Relaxed structures: Zn0.3125Cd0.6875Te/Zn0.3125Cd0.5Mg0.1875Se0.3125Te0.6875 on Zn0.375Cd0.625Te(001)

Each layer is strained to the substrate's lattice, and an alloy is one quasirandom cell.

Bulk Zn0.3125Cd0.5Mg0.1875Se0.3125Te0.6875, strained in its (001) plane (8 Cd, 3 Mg, 5 Se, 11 Te and 5 Zn atoms), relaxed in r2SCAN+rVV10:
32
Lattice="8.9972 0 0 0 8.9972 0 0 0 12.0964" pbc="T T T"
Zn 0.004 4.634 0.602
Zn 0.017 8.874 0.597
Cd 4.481 4.545 0.687
Mg 4.473 8.97 0.677
Te 6.85 0.01 2.106
Te 6.878 4.496 2.137
Te 2.116 4.6 2.23
Te 2.141 8.885 2.206
Cd 2.135 2.236 3.824
Cd 6.889 2.253 3.81
Zn 2.197 6.747 3.768
Cd 6.782 6.751 3.778
Te 4.391 6.722 5.265
Se 8.988 2.223 5.431
Te 4.531 2.266 5.368
Te 0.103 6.764 5.354
Mg 8.89 0.092 6.859
Cd 0.016 4.43 6.924
Cd 4.572 8.948 6.984
Cd 4.496 4.537 7.057
Te 2.163 0.066 8.438
Se 6.81 4.628 8.431
Se 6.843 8.862 8.403
Se 2.203 4.428 8.473
Cd 6.816 2.245 9.733
Zn 2.2 2.337 9.794
Mg 2.063 6.632 9.843
Zn 6.902 6.743 9.778
Te 4.582 6.776 11.097
Te 4.415 2.241 11.198
Se 8.908 6.74 11.307
Te 0.103 2.27 11.383

A superlattice of the two layers (27 Cd, 4 Mg, 6 Se, 42 Te and 17 Zn atoms), relaxed in r2SCAN:
96
Lattice="8.9972 0 0 0 8.9972 0 0 0 37.4434" pbc="T T T"
Zn 4.499 0.036 0.775
Zn 8.991 0.112 0.792
Zn 8.991 4.404 0.782
Cd 4.516 4.499 0.763
Te 2.252 0.038 2.204
Te 6.74 0.1 2.266
Te 2.153 4.481 2.28
Te 6.848 4.407 2.351
Cd 2.246 2.233 3.949
Zn 6.754 2.231 3.878
Cd 2.223 6.782 3.881
Cd 6.78 6.778 3.912
Te 8.882 2.238 5.474
Te 4.615 2.251 5.459
Te 0.024 6.748 5.614
Te 4.482 6.746 5.557
Cd 0.021 0.045 7.223
Cd 4.482 0.035 7.204
Cd 0.021 4.442 7.233
Cd 4.485 4.462 7.212
Te 2.249 0.111 8.939
Te 6.745 4.5 8.881
Te 6.751 8.99 8.855
Te 2.261 4.384 8.963
Zn 2.248 2.234 10.534
Cd 6.778 2.233 10.531
Cd 2.239 6.758 10.53
Cd 6.778 6.758 10.541
Te 4.414 2.155 12.064
Te 0.109 2.253 12.12
Te 4.519 6.845 12.2
Te 0.001 6.735 12.257
Zn 0.01 0.04 13.62
Zn 4.514 0.049 13.665
Zn 0.013 4.449 13.651
Cd 4.529 4.453 13.694
Te 2.242 0.007 15.063
Te 6.788 0.122 15.121
Te 6.893 4.365 15.241
Te 2.146 4.486 15.183
Cd 6.817 6.777 16.722
Cd 2.2 2.205 16.807
Zn 6.851 2.206 16.793
Cd 2.2 6.785 16.781
Te 4.62 2.196 18.249
Te 4.519 6.775 18.351
Te 8.93 2.216 18.473
Te 8.994 6.762 18.525
Cd 4.477 4.448 19.933
Zn 0.01 4.482 19.917
Mg 4.497 0.022 19.956
Zn 8.995 8.996 19.978
Te 6.857 4.464 21.44
Te 6.82 0.019 21.47
Te 2.134 4.53 21.526
Te 2.171 8.942 21.517
Zn 2.194 6.741 23.016
Cd 6.771 6.721 23.086
Cd 2.148 2.229 23.211
Cd 6.861 2.261 23.169
Te 4.37 6.714 24.561
Te 0.11 6.767 24.639
Se 8.975 2.225 24.779
Te 4.529 2.264 24.75
Mg 8.884 0.081 26.181
Cd 0.008 4.454 26.246
Cd 4.559 8.918 26.314
Cd 4.484 4.559 26.389
Se 6.837 8.859 27.729
Te 2.149 0.055 27.774
Se 2.194 4.441 27.802
Se 6.8 4.635 27.756
Cd 6.798 2.249 29.068
Zn 2.193 2.343 29.108
Zn 6.897 6.743 29.104
Mg 2.086 6.628 29.183
Te 4.586 6.769 30.45
Te 4.396 2.25 30.542
Se 8.912 6.729 30.615
Te 0.096 2.287 30.705
Zn 8.988 4.648 32.041
Zn 0.007 8.867 31.975
Mg 4.451 8.973 32.102
Cd 4.477 4.544 32.154
Te 6.855 0.021 33.484
Te 6.879 4.504 33.609
Te 2.099 8.875 33.607
Te 2.094 4.641 33.685
Cd 2.06 2.234 35.192
Cd 6.944 2.215 35.239
Zn 2.141 6.789 35.246
Cd 6.792 6.805 35.199
Te 4.496 2.152 36.653
Te 4.393 6.872 36.679
Se 0.01 2.251 36.916
Te 0.05 6.765 36.88
